Relaxed point defects in GaSi3C3N (Pm)

Each is one defect in a periodic cell, named by the atoms that it adds and removes. Nearby atoms may have rearranged, and its site needn't be the most stable one. Unless it was free, the lattice is the bulk crystal's, which may come from another functional.

Si in place of one N atom (C24Ga8N7Si25, charge +1), loosely relaxed in r2SCAN:
64
Lattice="-5.0491 6.1846 -5.3647 -5.0491 -6.1846 -5.3647 -5.0952 6.1846 5.364" pbc="T T T"
C -8.263 -1.533 -8.05
Si -10.227 1.556 -8.015
C -8.38 1.58 -7.995
C -10.794 3.13 -7.252
Si -7.664 0.043 -7.193
Si -12.624 3.146 -7.127
Si -7.633 3.11 -7.134
Ga -9.983 5.971 -5.54
Ga -5.103 -3.085 -5.406
Ga -10.102 -0.011 -5.36
C -8.079 0.001 -5.353
Ga -10.11 3.029 -5.392
C -13.295 6.131 -5.37
C -8.019 6.141 -5.367
Ga -5.131 6.151 -5.388
C -8.118 3.083 -5.324
Ga -5.032 3.154 -5.268
Si -12.67 4.626 -4.454
Si -7.577 -1.54 -4.444
N -5.772 -1.531 -4.401
N -10.849 1.511 -4.358
Si -7.582 1.55 -4.437
N -5.77 1.556 -4.353
N -10.856 4.519 -4.394
Si -7.57 4.619 -4.429
N -5.785 -4.642 -4.34
N -5.784 4.636 -4.275
Si -10.88 7.343 -4.108
Si -10.171 4.637 -2.76
C -8.289 -1.543 -2.697
Si -5.102 -1.543 -2.726
C -3.209 -1.539 -2.691
Si -5.115 1.537 -2.668
Si -10.183 1.576 -2.698
C -8.288 1.554 -2.69
C -3.221 1.551 -2.685
C -8.289 4.653 -2.687
Si -5.11 4.648 -2.638
C -8.16 7.76 -2.605
Si -9.947 7.983 -2.34
C -10.864 6.315 -2.143
C -5.774 -0.026 -1.942
C -10.84 3.131 -1.905
Si -7.653 0.003 -1.791
Si -2.532 0.007 -1.817
Si -7.651 3.089 -1.784
C -5.765 3.075 -1.839
Si -2.561 3.102 -1.806
Si -7.606 6.169 -1.763
C -5.758 6.176 -1.84
C -10.843 9.422 -1.733
C -8.207 3.111 0.008
Ga -5.008 3.139 0.011
C -3.033 3.094 0.024
Ga -10.14 6.214 0.001
C -8.149 6.174 0.024
C -8.135 9.264 0.03
Si -7.909 1.535 0.93
Si -2.542 1.534 0.928
Si -7.621 4.617 0.927
Si -7.605 7.724 0.927
N -5.806 4.626 1.034
Si -5.133 4.694 2.698
C -5.778 6.237 3.457

Si in place of one N atom (C24Ga8N7Si25, charge +3), loosely relaxed in r2SCAN:
64
Lattice="-5.0491 6.1846 -5.3647 -5.0491 -6.1846 -5.3647 -5.0952 6.1846 5.364" pbc="T T T"
C -8.287 -1.548 -8.022
Si -10.238 1.546 -7.986
C -8.398 1.554 -7.958
C -10.816 3.129 -7.22
Si -7.719 0.017 -7.115
Si -12.647 3.136 -7.117
Si -7.658 3.08 -7.142
Ga -5.07 -3.112 -5.365
Ga -10.111 3.095 -5.387
C -13.326 6.115 -5.382
C -7.97 6.154 -5.353
C -8.122 -0.015 -5.306
Ga -5.039 -0.002 -5.304
C -8.123 3.09 -5.318
Ga -5.061 3.11 -5.315
Si -7.596 -1.556 -4.423
N -5.784 -1.551 -4.381
Si -7.607 1.538 -4.423
N -5.792 1.545 -4.372
N -10.853 1.577 -4.352
Si -12.789 4.617 -4.437
Si -7.573 4.604 -4.41
N -5.779 -4.642 -4.318
N -5.785 4.614 -4.31
N -10.921 4.82 -4.288
Si -11.076 6.655 -3.883
C -8.293 -1.566 -2.682
Si -5.115 -1.562 -2.714
C -3.22 -1.557 -2.681
Si -10.182 1.549 -2.689
C -8.299 1.541 -2.679
Si -5.126 1.549 -2.71
C -3.229 1.534 -2.681
C -8.291 4.626 -2.66
Si -10.148 4.577 -2.624
Si -5.129 4.639 -2.648
C -8.174 7.732 -2.608
Si -9.934 7.842 -2.33
C -10.874 6.242 -1.968
C -5.797 -0.004 -1.947
C -10.849 3.082 -1.868
C -5.775 3.065 -1.868
C -10.858 9.3 -1.871
Si -7.682 -0.01 -1.79
Si -2.51 -0.012 -1.841
Si -7.644 3.054 -1.77
Si -2.579 3.076 -1.79
C -5.771 6.161 -1.839
Si -7.606 6.142 -1.744
Ga -4.776 -0.019 -0.333
Ga -5.027 3.15 -0.058
Ga -0.106 -0.029 -0.028
C -8.146 3.054 0.045
C -3.061 3.068 0.044
C -8.145 6.154 0.046
Ga -5.081 6.183 0.014
C -8.151 9.251 0.038
Si -2.518 1.541 0.945
Si -7.617 4.596 0.941
Si -7.613 7.717 0.935
Si -7.911 1.475 0.978
N -5.805 4.587 1.019
Si -5.125 4.648 2.673
C -5.771 6.189 3.441

Si in place of one N atom (C24Ga8N7Si25, charge +5), loosely relaxed in r2SCAN:
64
Lattice="-5.0491 6.1846 -5.3647 -5.0491 -6.1846 -5.3647 -5.0952 6.1846 5.364" pbc="T T T"
C -8.201 1.547 -8.101
C -8.236 -1.543 -8.042
Si -10.226 1.547 -7.863
C -10.777 3.123 -7.208
Si -7.589 -0.024 -7.144
Si -12.641 3.13 -7.125
Si -7.59 3.118 -7.144
Ga -5.258 -2.886 -5.471
Ga -5.261 5.978 -5.472
Ga -9.983 6.058 -5.459
Ga -10.084 0.01 -5.343
C -8.084 0.008 -5.345
Ga -10.084 3.085 -5.343
C -8.085 3.084 -5.345
C -8.011 6.175 -5.33
Si -7.566 -1.496 -4.408
Si -7.552 1.546 -4.445
Si -12.624 4.638 -4.408
Si -7.566 4.59 -4.409
N -10.809 4.68 -4.357
N -5.613 -4.638 -4.331
N -5.752 -1.487 -4.317
N -10.815 1.547 -4.349
N -5.747 1.547 -4.34
N -5.753 4.58 -4.316
C -8.257 -1.534 -2.662
Si -5.067 -1.544 -2.663
C -3.187 -1.548 -2.677
Si -10.135 1.548 -2.705
C -8.257 1.547 -2.693
Si -5.077 1.546 -2.684
C -3.192 1.547 -2.686
C -8.255 4.627 -2.662
Si -5.067 4.638 -2.662
Si -10.133 4.652 -2.703
C -8.206 7.732 -2.655
Si -10.037 7.73 -2.431
C -5.733 0.01 -1.868
C -10.806 3.102 -1.942
C -5.731 3.083 -1.868
C -10.806 6.185 -1.885
C -10.807 9.278 -1.885
Si -7.606 0.029 -1.811
Si -2.539 0.007 -1.83
Si -7.604 3.064 -1.81
Si -2.538 3.085 -1.83
Si -7.592 6.149 -1.761
C -5.729 6.156 -1.843
Ga -4.933 3.219 -0.094
C -2.961 3.103 0.035
Ga -10.093 6.223 0.037
C -8.099 6.167 0.034
Ga -10.094 9.24 0.036
C -8.1 9.296 0.035
C -8.043 0.096 0.075
C -8.043 2.996 0.077
Si -8.932 1.544 0.867
Si -2.544 1.546 0.936
Si -6.785 1.551 0.933
Si -7.573 7.732 0.93
Si -7.577 4.64 0.956
N -5.761 4.598 1.007
Si -5.086 4.627 2.662
C -5.759 6.178 3.423

Si in place of one N atom (C24Ga8N7Si25, charge -1), loosely relaxed in r2SCAN:
64
Lattice="-5.0491 6.1846 -5.3647 -5.0491 -6.1846 -5.3647 -5.0952 6.1846 5.364" pbc="T T T"
C -8.259 -1.533 -8.046
Si -10.207 1.547 -8.018
C -8.34 1.546 -7.999
C -10.807 3.105 -7.22
Si -7.611 0.009 -7.137
Si -7.611 3.085 -7.137
Ga -10.022 5.998 -5.489
Ga -5.121 -3.077 -5.401
Ga -10.116 0.025 -5.361
Ga -10.116 3.069 -5.36
C -13.288 6.142 -5.364
C -8.032 6.143 -5.367
C -8.115 0.008 -5.318
Ga -5.041 -0.028 -5.314
C -8.115 3.086 -5.319
Ga -5.04 3.122 -5.314
Si -7.568 -1.538 -4.432
Si -7.577 1.547 -4.426
Si -12.662 4.648 -4.438
Si -7.568 4.632 -4.432
N -5.795 -4.638 -4.336
N -5.776 -1.568 -4.332
N -10.854 1.547 -4.35
N -5.77 1.547 -4.337
N -10.86 4.572 -4.34
N -5.778 4.661 -4.332
C -8.296 -1.564 -2.688
Si -5.109 -1.564 -2.692
C -3.21 -1.558 -2.682
Si -10.181 1.546 -2.697
C -8.284 1.547 -2.681
Si -5.123 1.547 -2.665
C -3.222 1.546 -2.673
Si -10.192 4.648 -2.683
C -8.296 4.656 -2.688
Si -5.109 4.658 -2.692
C -8.216 7.731 -2.606
Si -10.097 7.731 -2.459
C -5.774 -0.038 -1.945
C -10.829 3.083 -1.915
C -5.773 3.131 -1.944
C -5.758 6.173 -1.855
Si -7.648 -0.013 -1.788
Si -2.54 -0.009 -1.808
Si -7.648 3.106 -1.788
Si -2.539 3.102 -1.808
C -10.832 6.146 -1.781
Si -7.616 6.176 -1.761
C -10.831 9.317 -1.781
Si -7.616 9.287 -1.761
Ga -4.972 3.282 -0.124
Ga -0.071 -0.014 -0.036
C -8.24 3.136 0
C -2.982 3.135 -0.002
C -8.136 6.185 0.047
C -8.135 9.277 0.047
Si -7.842 1.547 0.915
Si -5.716 1.548 0.913
Si -2.572 1.547 0.933
Si -7.613 4.63 0.926
Si -7.608 7.731 0.936
N -5.811 4.707 1.024
Si -5.142 4.63 2.681
C -5.779 6.195 3.451

Si in place of one N atom (C24Ga8N7Si25, charge -3), loosely relaxed in r2SCAN:
64
Lattice="-5.0491 6.1846 -5.3647 -5.0491 -6.1846 -5.3647 -5.0952 6.1846 5.364" pbc="T T T"
C -8.28 -1.557 -8.032
Si -10.221 1.525 -7.989
C -8.347 1.525 -7.994
C -10.82 3.081 -7.2
Si -7.617 -0.009 -7.122
Si -7.615 3.058 -7.122
Ga -10.025 5.937 -5.478
Ga -5.128 -3.12 -5.387
C -13.295 6.116 -5.354
C -8.027 6.143 -5.361
C -8.125 -0.012 -5.31
Ga -5.054 -0.043 -5.305
Ga -10.121 3.063 -5.35
C -8.123 3.062 -5.311
Ga -5.054 3.092 -5.303
Si -7.587 -1.567 -4.434
Si -7.588 1.525 -4.42
Si -12.684 4.62 -4.424
Si -7.588 4.618 -4.433
N -5.809 -4.661 -4.292
N -5.793 -1.596 -4.322
N -10.871 1.525 -4.335
N -5.788 1.524 -4.313
N -10.902 4.527 -4.286
N -5.795 4.644 -4.321
C -8.3 -1.587 -2.682
Si -5.125 -1.586 -2.67
C -3.23 -1.579 -2.668
Si -10.195 1.524 -2.676
C -8.299 1.525 -2.673
C -3.222 1.525 -2.672
Si -10.207 4.624 -2.659
C -8.301 4.636 -2.681
Si -5.126 4.635 -2.67
Si -5.129 1.524 -2.648
C -8.223 7.71 -2.601
Si -10.112 7.709 -2.454
C -5.783 -0.052 -1.94
C -10.833 3.064 -1.895
C -5.783 3.1 -1.939
Si -7.647 -0.037 -1.771
Si -2.537 -0.019 -1.791
Si -7.647 3.086 -1.77
Si -2.536 3.068 -1.79
C -10.844 6.126 -1.768
C -5.772 6.153 -1.836
C -10.841 9.29 -1.767
Si -7.622 6.151 -1.746
Si -7.621 9.267 -1.745
Ga -4.975 3.293 -0.112
Ga -0.078 -0.018 -0.024
C -8.247 3.116 0.013
C -2.978 3.092 0.004
Ga -5.073 6.172 0.014
C -8.154 6.163 0.053
C -8.155 9.257 0.054
Si -7.843 1.523 0.919
Si -5.714 1.522 0.901
Si -2.57 1.525 0.934
Si -7.634 4.614 0.938
Si -7.624 7.71 0.938
N -5.852 4.705 1.077
Si -5.157 4.608 2.705
C -5.785 6.167 3.468

Si in place of one N atom (C24Ga8N7Si25, charge +2, atomic moments summing to 0.6 μB), loosely relaxed in r2SCAN:
64
Lattice="-5.0491 6.1846 -5.3647 -5.0491 -6.1846 -5.3647 -5.0952 6.1846 5.364" pbc="T T T"
C -8.263 -1.531 -8.05
Si -10.23 1.557 -8.013
C -8.381 1.577 -7.994
Si -7.678 0.041 -7.178
C -10.79 3.134 -7.246
Si -7.643 3.104 -7.142
Si -12.619 3.155 -7.125
Ga -5.099 -3.082 -5.404
Ga -10.105 -0.006 -5.362
Ga -10.108 3.046 -5.389
C -13.302 6.132 -5.379
C -8.026 6.157 -5.358
C -8.087 0.005 -5.348
Ga -5.04 0.023 -5.339
C -8.115 3.092 -5.327
Ga -5.035 3.146 -5.277
Si -12.691 4.638 -4.452
Si -7.583 -1.535 -4.444
N -5.775 -1.528 -4.396
N -10.847 1.533 -4.36
Si -7.587 1.552 -4.437
N -5.773 1.557 -4.358
N -10.86 4.604 -4.388
Si -7.569 4.62 -4.423
N -5.782 -4.637 -4.342
N -5.783 4.636 -4.295
Si -10.918 7.287 -4.033
C -8.287 -1.543 -2.697
Si -5.103 -1.546 -2.728
C -3.21 -1.538 -2.691
Si -5.114 1.547 -2.679
Si -10.181 1.574 -2.697
C -8.29 1.556 -2.691
C -3.222 1.554 -2.688
Si -10.164 4.633 -2.738
C -8.287 4.653 -2.684
Si -5.108 4.65 -2.648
C -8.139 7.756 -2.602
Si -9.897 7.925 -2.27
C -10.869 6.305 -2.116
C -5.781 -0.011 -1.936
C -10.84 3.128 -1.905
C -5.767 3.079 -1.854
Si -7.664 0.006 -1.796
Si -2.531 0.013 -1.827
Si -7.649 3.087 -1.786
Si -2.563 3.102 -1.808
Si -7.594 6.159 -1.758
C -5.753 6.174 -1.845
C -10.844 9.378 -1.79
Ga -4.901 -0.224 -0.221
Ga -0.086 -0.028 -0.029
C -8.196 3.107 0.009
Ga -5.007 3.142 -0.021
C -3.036 3.095 0.025
C -8.146 6.174 0.026
C -8.133 9.27 0.03
Si -7.94 1.526 0.922
Si -2.533 1.548 0.93
Si -7.618 4.617 0.928
Si -7.605 7.728 0.926
N -5.802 4.61 1.023
Si -5.127 4.684 2.684
C -5.78 6.225 3.452

Si in place of one N atom (C24Ga8N7Si25, charge +4, atomic moments summing to 0.5 μB), loosely relaxed in r2SCAN:
64
Lattice="-5.0491 6.1846 -5.3647 -5.0491 -6.1846 -5.3647 -5.0952 6.1846 5.364" pbc="T T T"
C -8.241 -1.533 -8.037
C -8.374 1.547 -7.904
Si -10.247 1.546 -7.8
C -10.831 3.134 -7.194
Si -7.611 -0.007 -7.121
Si -7.611 3.101 -7.121
Ga -5.213 -2.969 -5.45
Ga -5.216 6.062 -5.45
Ga -10.091 0.005 -5.345
C -8.09 -0.006 -5.317
Ga -10.091 3.089 -5.344
C -8.09 3.099 -5.317
C -7.999 6.176 -5.335
Si -7.554 -1.512 -4.403
Si -7.558 1.547 -4.441
N -5.753 1.547 -4.354
Si -12.611 4.645 -4.402
Si -7.554 4.606 -4.403
N -10.8 4.683 -4.355
N -5.553 -4.638 -4.306
N -5.742 -1.524 -4.336
N -10.822 1.547 -4.349
N -5.743 4.618 -4.335
Si -5.078 -1.564 -2.682
C -3.192 -1.558 -2.672
C -8.27 -1.538 -2.659
Si -10.136 1.547 -2.708
C -8.257 1.547 -2.688
Si -5.073 1.547 -2.709
C -3.187 1.547 -2.68
C -8.269 4.632 -2.659
Si -10.148 4.661 -2.693
Si -5.078 4.657 -2.682
C -8.261 7.731 -2.663
Si -10.157 7.731 -2.547
C -5.729 -0.004 -1.913
C -10.797 3.097 -1.934
C -5.728 3.097 -1.912
C -10.83 6.178 -1.869
C -10.831 9.285 -1.868
Si -7.606 0.02 -1.819
Si -2.527 0.002 -1.828
Si -7.606 3.073 -1.819
Si -2.527 3.091 -1.828
C -5.782 6.143 -1.829
Si -7.633 6.153 -1.755
Si -7.633 9.309 -1.755
Ga -4.902 -0.151 -0.138
Ga -4.902 3.245 -0.137
C -2.95 3.101 0.03
Ga -10.11 6.211 0.015
C -8.116 6.163 0.049
Ga -10.11 9.252 0.015
C -8.116 9.3 0.049
C -7.99 0.112 0.089
C -7.993 2.983 0.089
Si -6.571 1.546 0.578
Si -2.547 1.547 0.95
Si -7.584 7.731 0.931
Si -8.762 1.547 1.043
Si -7.563 4.633 0.963
N -5.752 4.595 1.008
Si -5.099 4.617 2.672
C -5.748 6.182 3.431

Si in place of one Ga atom (C60Ga19N20Si61, charge +1), relaxed in r2SCAN:
160
Lattice="0 12.3692 0 -10.1212 6.1846 -5.365 -5.1182 6.1846 10.7283" pbc="T T T"
Si -5.125 4.642 -2.674
Si -10.176 7.714 -2.668
C -8.288 7.729 -2.67
Si -5.125 7.727 -2.674
Si -10.185 10.823 -2.679
C -8.289 10.823 -2.675
Si -5.118 10.825 -2.671
Si -10.186 13.916 -2.679
C -8.289 13.916 -2.675
Si -5.118 13.914 -2.671
Si -10.176 17.025 -2.668
C -8.288 17.009 -2.67
C -5.763 6.185 -1.863
C -10.837 9.266 -1.9
C -5.76 9.276 -1.869
C -10.833 12.37 -1.876
C -5.764 12.37 -1.867
C -10.837 15.475 -1.899
C -5.76 15.463 -1.869
C -10.834 18.555 -1.866
Si -7.631 6.185 -1.772
Si -7.636 9.282 -1.776
Si -7.639 12.37 -1.78
Si -7.636 15.457 -1.776
C -3.054 3.085 0.036
C -8.139 6.184 0.037
Ga -5.073 6.183 0.004
C -3.063 6.184 0.036
Ga -10.149 9.273 -0.01
C -8.142 9.276 0.034
Ga -5.075 9.276 0.002
C -3.054 9.283 0.036
Ga -10.147 12.371 -0.003
C -8.14 12.368 0.036
Ga -5.102 12.369 0.004
C -3.093 12.368 0.034
Si -0.042 12.369 0.037
Ga -10.149 15.467 -0.01
C -8.142 15.461 0.035
Ga -5.075 15.46 0.002
Ga -10.145 18.555 0.009
Si -2.54 4.638 0.936
Si -7.613 7.731 0.937
Si -2.54 7.731 0.936
Si -12.686 10.822 0.926
Si -7.622 10.821 0.938
Si -2.559 10.837 0.924
Si -12.687 13.916 0.926
Si -7.622 13.916 0.939
Si -2.559 13.901 0.924
Si -12.686 17.007 0.93
Si -7.613 17.006 0.937
Si -12.686 20.1 0.93
N -0.683 1.433 0.958
N -5.799 4.636 1.025
N -0.724 4.626 1.018
N -5.798 7.731 1.025
N -0.724 7.742 1.018
N -10.875 10.821 1.018
N -5.806 10.818 1.027
N -0.683 10.936 0.959
N -10.875 13.918 1.019
N -5.806 13.919 1.027
N -10.874 17.007 1.021
N -10.874 20.102 1.021
Si -5.142 4.64 2.694
C -3.242 4.639 2.687
C -8.314 7.731 2.691
Si -5.142 7.73 2.694
C -3.242 7.731 2.688
C -13.39 10.821 2.687
Si -10.222 10.823 2.691
C -8.322 10.824 2.695
Si -5.145 10.823 2.693
C -3.234 10.827 2.682
C -13.39 13.917 2.687
Si -10.223 13.917 2.692
C -8.322 13.914 2.695
Si -5.145 13.916 2.693
C -3.234 13.912 2.682
C -13.385 17.007 2.687
Si -10.212 17.008 2.689
C -8.314 17.007 2.691
C -13.385 20.101 2.687
Si -10.212 20.101 2.689
C -5.787 6.186 3.5
C -10.86 9.277 3.497
C -5.786 9.276 3.503
C -10.886 12.37 3.508
C -5.788 12.37 3.496
C -10.86 15.464 3.497
C -5.786 15.464 3.502
C -10.858 18.555 3.493
Si -2.591 3.092 3.573
Si -2.588 6.185 3.579
Si -7.664 9.277 3.586
Si -2.591 9.278 3.574
Si -12.761 12.37 3.575
Si -7.665 12.37 3.584
Si -2.589 12.37 3.585
Si -12.73 15.465 3.579
Si -7.664 15.462 3.586
Si -12.731 18.554 3.579
Si -7.662 18.554 3.584
Si -12.73 21.643 3.579
Ga -5.095 6.185 5.364
C -3.09 6.184 5.396
Ga -10.174 9.279 5.364
C -8.164 9.273 5.405
Ga -5.098 9.27 5.372
C -3.089 9.276 5.392
C -13.373 12.368 5.405
Ga -10.165 12.368 5.361
C -8.164 12.368 5.402
Ga -5.1 12.37 5.362
C -3.092 12.369 5.396
C -13.235 15.463 5.398
Ga -10.174 15.457 5.365
C -8.164 15.463 5.406
Ga -5.098 15.469 5.371
C -3.088 15.461 5.391
C -13.231 18.553 5.397
Ga -10.17 18.552 5.36
C -8.164 18.553 5.4
C -13.235 21.643 5.398
Si -7.64 7.725 6.303
Si -12.729 10.814 6.305
Si -7.637 10.821 6.299
Si -12.728 13.924 6.304
Si -7.637 13.916 6.299
Si -12.705 17.011 6.301
Si -7.639 17.013 6.303
Si -12.705 20.096 6.301
N -5.826 7.711 6.417
N -10.92 10.836 6.383
N -5.824 10.821 6.388
N -10.92 13.899 6.383
N -5.824 13.918 6.387
N -10.893 17.005 6.39
N -5.826 17.027 6.416
N -10.893 20.1 6.389
Si -5.158 7.742 8.074
C -8.342 10.823 8.053
Si -5.161 10.828 8.051
C -8.342 13.916 8.053
Si -5.161 13.912 8.05
C -8.33 17.013 8.061
Si -5.158 16.998 8.073
C -8.33 20.095 8.061
Si -7.685 9.28 8.944
C -5.81 9.283 8.861
Si -7.686 12.37 8.946
C -5.811 12.371 8.857
Si -7.685 15.46 8.944
C -5.81 15.458 8.861
Si -7.696 18.554 8.962
C -5.778 18.555 8.986
Ga -5.111 9.287 10.713
Ga -5.116 12.369 10.721
Ga -5.111 15.45 10.712

N in place of one C atom (C59Ga20N21Si60, charge +1), relaxed in r2SCAN:
160
Lattice="0 12.3692 0 -10.1212 6.1846 -5.365 -5.1182 6.1846 10.7283" pbc="T T T"
Ga -10.117 12.369 -5.362
Si -5.116 4.626 -2.688
Si -10.189 7.729 -2.671
C -8.27 7.726 -2.672
Si -5.116 7.745 -2.688
Si -10.19 10.824 -2.671
C -8.288 10.823 -2.673
Si -5.113 10.819 -2.673
Si -10.19 13.915 -2.671
C -8.288 13.916 -2.674
Si -5.113 13.92 -2.673
Si -10.188 17.011 -2.671
C -8.27 17.013 -2.672
N -5.769 6.185 -1.893
C -10.829 9.275 -1.868
C -5.765 9.254 -1.858
C -10.831 12.37 -1.867
C -5.76 12.37 -1.867
C -10.829 15.465 -1.869
C -5.765 15.486 -1.858
C -10.828 18.555 -1.865
Si -7.658 6.185 -1.788
Si -7.642 9.283 -1.776
Si -7.636 12.37 -1.779
Si -7.642 15.457 -1.776
C -3.064 3.089 0.037
Ga -0.001 3.092 0
C -8.104 6.184 0.022
C -3.081 6.184 0.024
Ga -10.15 9.281 0.003
C -8.139 9.278 0.035
Ga -5.065 9.29 0.009
C -3.064 9.279 0.037
Ga -0.001 9.276 0
Ga -10.147 12.371 0.002
C -8.139 12.369 0.034
Ga -5.069 12.369 0
C -3.062 12.368 0.035
Ga -5.065 15.448 0.008
Ga -10.149 15.461 0.003
C -8.139 15.459 0.035
Ga -10.142 18.555 0.001
Ga -5.066 6.184 0.053
Si -2.539 4.632 0.937
Si -7.615 7.739 0.936
Si -2.539 7.737 0.937
Si -12.685 10.824 0.933
Si -7.612 10.826 0.935
Si -2.535 10.826 0.938
Si -12.685 13.915 0.933
Si -7.612 13.912 0.935
Si -2.536 13.912 0.938
Si -12.684 17.008 0.936
Si -7.615 16.999 0.936
Si -12.685 20.099 0.936
N -0.721 1.544 1.027
N -5.798 4.639 1.012
N -0.73 4.64 1.024
N -5.798 7.729 1.012
N -0.729 7.727 1.024
N -10.872 10.823 1.025
N -5.797 10.824 1.023
N -0.721 10.823 1.027
N -10.872 13.916 1.025
N -5.797 13.914 1.023
N -10.867 17.011 1.024
N -10.867 20.098 1.024
Si -5.137 4.639 2.697
C -3.239 4.639 2.689
C -8.311 7.729 2.687
Si -5.136 7.732 2.696
C -3.239 7.73 2.688
C -13.386 10.822 2.689
Si -10.211 10.823 2.69
C -8.312 10.823 2.689
Si -5.137 10.824 2.693
C -3.237 10.823 2.691
C -13.386 13.917 2.689
Si -10.211 13.917 2.69
C -8.312 13.916 2.689
Si -5.137 13.916 2.693
C -3.237 13.915 2.691
C -13.386 17.008 2.692
Si -10.212 17.01 2.694
C -8.312 17.01 2.687
C -13.386 20.1 2.693
Si -10.212 20.099 2.694
C -5.785 6.186 3.493
C -10.857 9.279 3.5
C -5.785 9.277 3.492
C -10.858 12.371 3.492
C -5.782 12.37 3.495
C -10.857 15.462 3.5
C -5.785 15.464 3.492
C -10.857 18.555 3.5
Si -2.586 3.092 3.585
Si -2.584 6.185 3.584
Si -7.66 9.278 3.58
Si -2.586 9.278 3.585
Si -12.734 12.37 3.575
Si -7.656 12.37 3.577
Si -2.587 12.37 3.587
Si -12.732 15.461 3.581
Si -7.66 15.462 3.581
Si -12.731 18.554 3.585
Si -7.659 18.554 3.584
Si -12.733 21.647 3.582
Ga -10.16 12.368 5.345
Ga -5.096 6.186 5.364
C -3.089 6.184 5.398
Ga -10.165 9.274 5.363
C -8.161 9.278 5.4
Ga -5.097 9.278 5.364
C -3.088 9.277 5.4
C -13.234 12.369 5.394
C -8.16 12.368 5.395
Ga -5.096 12.37 5.364
C -3.087 12.369 5.402
C -13.231 15.46 5.401
Ga -10.166 15.463 5.363
C -8.161 15.459 5.4
Ga -5.097 15.463 5.364
C -3.088 15.46 5.4
C -13.231 18.553 5.403
Ga -10.167 18.553 5.367
C -8.16 18.553 5.4
C -13.231 21.646 5.401
Si -7.634 7.731 6.298
Si -12.713 10.826 6.289
Si -7.636 10.825 6.293
Si -12.713 13.912 6.29
Si -7.636 13.912 6.293
Si -12.706 17.006 6.3
Si -7.634 17.007 6.299
Si -12.706 20.1 6.3
N -5.823 7.732 6.387
N -10.897 10.843 6.403
N -5.827 10.825 6.39
N -10.897 13.893 6.403
N -5.827 13.915 6.39
N -10.893 17.001 6.393
N -5.823 17.008 6.388
N -10.894 20.105 6.393
Si -5.164 7.732 8.054
C -8.354 10.837 8.059
Si -5.163 10.823 8.055
C -8.354 13.902 8.059
Si -5.163 13.918 8.055
C -8.337 17.004 8.055
Si -5.164 17.008 8.054
C -8.336 20.104 8.055
C -5.812 9.28 8.861
Si -7.673 12.37 8.947
C -5.808 12.37 8.863
C -5.813 15.461 8.861
Si -7.682 18.554 8.948
C -5.809 18.555 8.86
Si -7.685 9.276 8.951
Si -7.685 15.463 8.951
Ga -5.121 18.553 10.725
